Relaxed structures from a DFT study of these cases:
- Ti (P63/mmc)
- pseudomorphic Ti on Ag(110)

They can include metastable forms and reference structures, such as a clean host or a free molecule. Learned potentials proposed many of the starting structures, and made any amorphous part.

Whole layers (Ag11Ti, net moment 1.9 μB), relaxed in r2SCAN+rVV10 with the first 3 atoms held:
12
Lattice="2.8829 0 0 0 4.077 0 0 0 36.4" pbc="T T F"
Ag 0 0 2
Ag 1.441 2.038 3.441
Ag 0 0 4.883
Ag 1.441 2.038 6.328
Ag 0 0 7.779
Ag 1.441 2.038 9.217
Ag 0 0 10.671
Ag 1.441 2.038 12.105
Ag 0 0 13.558
Ag 1.441 2.038 14.993
Ag 0 0 16.519
Ti 1.441 2.038 17.81

Whole layers (Ag11Ti, net moment 1.3 μB), relaxed in PBEsol with the first 3 atoms held:
12
Lattice="2.8668 0 0 0 4.0542 0 0 0 36.1965" pbc="T T F"
Ag 0 0 1.989
Ag 1.433 2.027 3.422
Ag 0 0 4.856
Ag 1.433 2.027 6.289
Ag 0 0 7.731
Ag 1.433 2.027 9.159
Ag 0 0 10.606
Ag 1.433 2.027 12.029
Ag 0 0 13.477
Ag 1.433 2.027 14.903
Ag 0 0 16.416
Ti 1.433 2.027 17.657

Whole layers (Ag11Ti, net moment 1.5 μB), relaxed in rev-vdW-DF2 with the first 3 atoms held:
12
Lattice="2.9051 0 0 0 4.1085 0 0 0 36.6814" pbc="T T F"
Ag 0 0 2.015
Ag 1.453 2.054 3.468
Ag 0 0 4.921
Ag 1.452 2.054 6.375
Ag 2.905 0 7.835
Ag 1.452 2.054 9.283
Ag 2.904 0 10.749
Ag 1.452 2.054 12.191
Ag 2.904 0 13.657
Ag 1.451 2.054 15.099
Ag 2.904 0 16.646
Ti 1.451 2.054 17.885

Whole layers (Ag11Ti, net moment 1.8 μB), relaxed in RPBE with the first 3 atoms held:
12
Lattice="2.9775 0 0 0 4.2109 0 0 0 37.5954" pbc="T T F"
Ag 0 0 2.066
Ag 1.489 2.105 3.554
Ag 0 0 5.043
Ag 1.489 2.105 6.537
Ag 2.977 0 8.034
Ag 1.488 2.105 9.521
Ag 2.977 0 11.023
Ag 1.487 2.105 12.507
Ag 2.976 0 14.005
Ag 1.487 2.105 15.488
Ag 2.976 0 17.089
Ti 1.487 2.105 18.325

Whole layers (Ag11Ti2), relaxed in PBEsol with the first 3 atoms held:
13
Lattice="2.8668 0 0 0 4.0542 0 0 0 36.1965" pbc="T T F"
Ag 0 0 1.989
Ag 1.433 2.027 3.422
Ag 0 0 4.856
Ag 1.435 2.027 6.288
Ag 0.003 0 7.731
Ag 1.438 2.027 9.159
Ag 0.006 0 10.605
Ag 1.441 2.027 12.029
Ag 0.009 0 13.473
Ag 1.443 2.027 14.914
Ag 0.01 0 16.346
Ti 1.443 2.027 17.851
Ti 0.01 0 19.158

Whole layers (Ag11Ti2), relaxed in rev-vdW-DF2 with the first 3 atoms held:
13
Lattice="2.9051 0 0 0 4.1085 0 0 0 36.6814" pbc="T T F"
Ag 0 0 2.015
Ag 1.453 2.054 3.468
Ag 0 0 4.921
Ag 1.451 2.054 6.374
Ag 2.901 0 7.836
Ag 1.446 2.054 9.284
Ag 2.897 0 10.748
Ag 1.442 2.054 12.194
Ag 2.892 0 13.655
Ag 1.437 2.054 15.12
Ag 2.886 0 16.568
Ti 1.431 2.054 18.09
Ti 2.883 0 19.387

Whole layers (Ag11Ti2), relaxed in RPBE with the first 3 atoms held:
13
Lattice="2.9775 0 0 0 4.2109 0 0 0 37.5954" pbc="T T F"
Ag 0 0 2.066
Ag 1.489 2.105 3.554
Ag 0 0 5.043
Ag 1.488 2.105 6.534
Ag 2.976 0 8.032
Ag 1.486 2.105 9.517
Ag 2.974 0 11.018
Ag 1.485 2.105 12.502
Ag 2.972 0 13.997
Ag 1.483 2.105 15.505
Ag 2.971 0 16.985
Ti 1.481 2.105 18.542
Ti 2.97 0 19.828

Whole layers (Ag11Ti2, net moment 0.2 μB), relaxed in r2SCAN+rVV10 with the first 3 atoms held:
13
Lattice="2.8829 0 0 0 4.077 0 0 0 36.4" pbc="T T F"
Ag 0 0 2
Ag 1.441 2.038 3.441
Ag 0 0 4.883
Ag 1.44 2.038 6.326
Ag 2.879 0 7.778
Ag 1.436 2.038 9.214
Ag 2.875 0 10.669
Ag 1.432 2.038 12.101
Ag 2.871 0 13.555
Ag 1.428 2.038 14.999
Ag 2.868 0 16.462
Ti 1.426 2.038 17.911
Ti 2.867 0 19.394

Whole layers (Ag11Ti2, net moment 3.5 μB), relaxed in r2SCAN+rVV10 with the first 3 atoms held:
13
Lattice="2.8829 0 0 0 4.077 0 0 0 36.4" pbc="T T F"
Ag 0 0 2
Ag 1.441 2.038 3.441
Ag 0 0 4.883
Ag 1.441 2.038 6.327
Ag 0 0 7.778
Ag 1.441 2.038 9.214
Ag 0 0 10.67
Ag 1.441 2.038 12.101
Ag 0 0 13.559
Ag 1.441 2.038 14.984
Ag 0 0 16.503
Ti 1.441 2.038 17.778
Ti 1.441 0 19.438

Whole layers (Ag11Ti2), relaxed in r2SCAN+rVV10 with the first 3 atoms held:
13
Lattice="2.8829 0 0 0 4.077 0 0 0 36.4" pbc="T T F"
Ag 0 0 2
Ag 1.441 2.038 3.441
Ag 0 0 4.883
Ag 1.441 2.038 6.325
Ag 0 0 7.776
Ag 1.441 2.038 9.214
Ag 0 0 10.663
Ag 1.441 2.038 12.107
Ag 0 0 13.536
Ag 1.441 2.038 15.029
Ag 0 0 16.386
Ti 0 2.038 18.069
Ti 1.441 0 19.157

Whole layers (Ag11Ti2, net moment 0.2 μB), relaxed in r2SCAN+rVV10 with the first 3 atoms held:
13
Lattice="2.8829 0 0 0 4.077 0 0 0 36.4" pbc="T T F"
Ag 0 0 2
Ag 1.441 2.038 3.441
Ag 0 0 4.883
Ag 1.441 2.038 6.325
Ag 0 0 7.776
Ag 1.441 2.038 9.213
Ag 0 0 10.663
Ag 1.441 2.038 12.107
Ag 0 0 13.535
Ag 1.441 2.038 15.039
Ag 0 0 16.367
Ti 0 2.038 18.183
Ti 0 0 19.202

Whole layers (Ag11Ti3), relaxed in PBEsol with the first 3 atoms held:
14
Lattice="2.8668 0 0 0 4.0542 0 0 0 36.1965" pbc="T T F"
Ag 0 0 1.989
Ag 1.433 2.027 3.422
Ag 0 0 4.856
Ag 1.433 2.027 6.288
Ag 0 0 7.73
Ag 1.434 2.027 9.157
Ag 0.001 0 10.602
Ag 1.435 2.027 12.026
Ag 0.003 0 13.47
Ag 1.437 2.027 14.906
Ag 0.004 0 16.362
Ti 1.438 2.027 17.778
Ti 0.006 0 19.263
Ti 1.44 2.027 20.487

Whole layers (Ag11Ti3), relaxed in rev-vdW-DF2 with the first 3 atoms held:
14
Lattice="2.9051 0 0 0 4.1085 0 0 0 36.6814" pbc="T T F"
Ag 0 0 2.016
Ag 1.453 2.054 3.468
Ag 0 0 4.921
Ag 1.452 2.054 6.373
Ag 2.904 0 7.833
Ag 1.451 2.054 9.281
Ag 2.903 0 10.743
Ag 1.45 2.054 12.188
Ag 2.902 0 13.649
Ag 1.45 2.054 15.106
Ag 2.903 0 16.583
Ti 1.452 2.054 18.007
Ti 0.001 0 19.49
Ti 1.454 2.054 20.716

Whole layers (Ag11Ti3), relaxed in RPBE with the first 3 atoms held:
14
Lattice="2.9775 0 0 0 4.2109 0 0 0 37.5954" pbc="T T F"
Ag 0 0 2.066
Ag 1.489 2.105 3.554
Ag 0 0 5.043
Ag 1.489 2.105 6.533
Ag 0.001 0 8.03
Ag 1.49 2.105 9.515
Ag 0.002 0 11.014
Ag 1.492 2.105 12.496
Ag 0.003 0 13.992
Ag 1.492 2.105 15.493
Ag 0.003 0 17.004
Ti 1.491 2.105 18.46
Ti 0.002 0 19.943
Ti 1.491 2.105 21.185

Whole layers (Ag11Ti3, net moment 1.4 μB), relaxed in r2SCAN+rVV10 with the first 3 atoms held:
14
Lattice="2.8829 0 0 0 4.077 0 0 0 36.4" pbc="T T F"
Ag 0 0 2
Ag 1.441 2.038 3.441
Ag 0 0 4.883
Ag 1.441 2.038 6.327
Ag 0 0 7.78
Ag 1.441 2.038 9.214
Ag 0 0 10.673
Ag 1.441 2.038 12.101
Ag 0 0 13.564
Ag 1.441 2.038 14.986
Ag 0 0 16.511
Ti 1.441 2.038 17.803
Ti 1.441 0 19.342
Ti 1.441 2.038 20.903

Whole layers (Ag11Ti3, net moment 0.1 μB), relaxed in r2SCAN+rVV10 with the first 3 atoms held:
14
Lattice="2.8829 0 0 0 4.077 0 0 0 36.4" pbc="T T F"
Ag 0 0 2
Ag 1.441 2.038 3.441
Ag 0 0 4.883
Ag 1.442 2.038 6.326
Ag 0.001 0 7.778
Ag 1.443 2.038 9.214
Ag 0.002 0 10.667
Ag 1.444 2.038 12.1
Ag 0.003 0 13.551
Ag 1.445 2.038 14.998
Ag 0.004 0 16.459
Ti 1.447 2.038 17.902
Ti 0.006 0 19.377
Ti 1.447 2.038 20.631

Whole layers (Ag11Ti3, net moment 1.7 μB), relaxed in r2SCAN+rVV10 with the first 3 atoms held:
14
Lattice="2.8829 0 0 0 4.077 0 0 0 36.4" pbc="T T F"
Ag 0 0 2
Ag 1.441 2.038 3.441
Ag 0 0 4.883
Ag 1.441 2.038 6.327
Ag 0 0 7.779
Ag 1.441 2.038 9.217
Ag 0 0 10.668
Ag 1.441 2.038 12.113
Ag 0 0 13.543
Ag 1.441 2.038 15.035
Ag 0 0 16.393
Ti 0 2.038 18.095
Ti 1.441 0 19.163
Ti 1.441 2.038 20.757

Whole layers (Ag11Ti3, net moment 1.2 μB), relaxed in r2SCAN+rVV10 with the first 3 atoms held:
14
Lattice="2.8829 0 0 0 4.077 0 0 0 36.4" pbc="T T F"
Ag 0 0 2
Ag 1.441 2.038 3.441
Ag 0 0 4.883
Ag 1.441 2.038 6.328
Ag 0 0 7.778
Ag 1.441 2.038 9.218
Ag 0 0 10.664
Ag 1.441 2.038 12.114
Ag 0 0 13.539
Ag 1.441 2.038 15.035
Ag 0 0 16.389
Ti 0 2.038 18.078
Ti 0 0 19.648
Ti 1.441 2.038 20.71

Whole layers (Ag11Ti3, net moment 1.3 μB), relaxed in r2SCAN+rVV10 with the first 3 atoms held:
14
Lattice="2.8829 0 0 0 4.077 0 0 0 36.4" pbc="T T F"
Ag 0 0 2
Ag 1.441 2.038 3.441
Ag 0 0 4.883
Ag 1.441 2.038 6.327
Ag 0 0 7.778
Ag 1.441 2.038 9.215
Ag 0 0 10.664
Ag 1.441 2.038 12.112
Ag 0 0 13.537
Ag 1.441 2.038 15.042
Ag 0 0 16.38
Ti 0 2.038 18.066
Ti 0 0 19.607
Ti 0 2.038 21.173

Whole layers (Ag11Ti, net moment 1.9 μB), relaxed in r2SCAN+rVV10 with the first 3 atoms held:
12
Lattice="2.8829 0 0 0 4.077 0 0 0 36.4" pbc="T T F"
Ag 0 0 2
Ag 1.441 2.038 3.441
Ag 0 0 4.883
Ag 1.441 2.038 6.325
Ag 0 0 7.771
Ag 1.441 2.038 9.208
Ag 0 0 10.656
Ag 1.441 2.038 12.083
Ag 0 0 13.555
Ag 1.441 2.038 14.978
Ti 0 0 16.459
Ag 1.441 2.038 17.873

Whole layers (Ag11Ti), relaxed in PBEsol with the first 3 atoms held:
12
Lattice="2.8668 0 0 0 4.0542 0 0 0 36.1965" pbc="T T F"
Ag 0 0 1.989
Ag 1.433 2.027 3.422
Ag 0 0 4.856
Ag 1.433 2.027 6.286
Ag 0 0 7.722
Ag 1.433 2.027 9.152
Ag 0 0 10.589
Ag 1.433 2.027 12.01
Ag 0 0 13.476
Ag 1.433 2.027 14.883
Ti 0 0 16.336
Ag 1.433 2.027 17.756

Whole layers (Ag11Ti), relaxed in rev-vdW-DF2 with the first 3 atoms held:
12
Lattice="2.9051 0 0 0 4.1085 0 0 0 36.6814" pbc="T T F"
Ag 0 0 2.015
Ag 1.453 2.054 3.468
Ag 0 0 4.921
Ag 1.453 2.054 6.371
Ag 0.001 0 7.829
Ag 1.454 2.054 9.277
Ag 0.002 0 10.736
Ag 1.455 2.054 12.175
Ag 0.003 0 13.664
Ag 1.456 2.054 15.091
Ti 0.004 0 16.549
Ag 1.457 2.054 17.995

Whole layers (Ag11Ti, net moment 1.7 μB), relaxed in RPBE with the first 3 atoms held:
12
Lattice="2.9775 0 0 0 4.2109 0 0 0 37.5954" pbc="T T F"
Ag 0 0 2.066
Ag 1.489 2.105 3.554
Ag 0 0 5.043
Ag 1.489 2.105 6.53
Ag 0 0 8.026
Ag 1.489 2.105 9.507
Ag 0 0 11.006
Ag 1.489 2.105 12.475
Ag 0 0 14.004
Ag 1.489 2.105 15.469
Ti 0 0 16.948
Ag 1.489 2.105 18.423
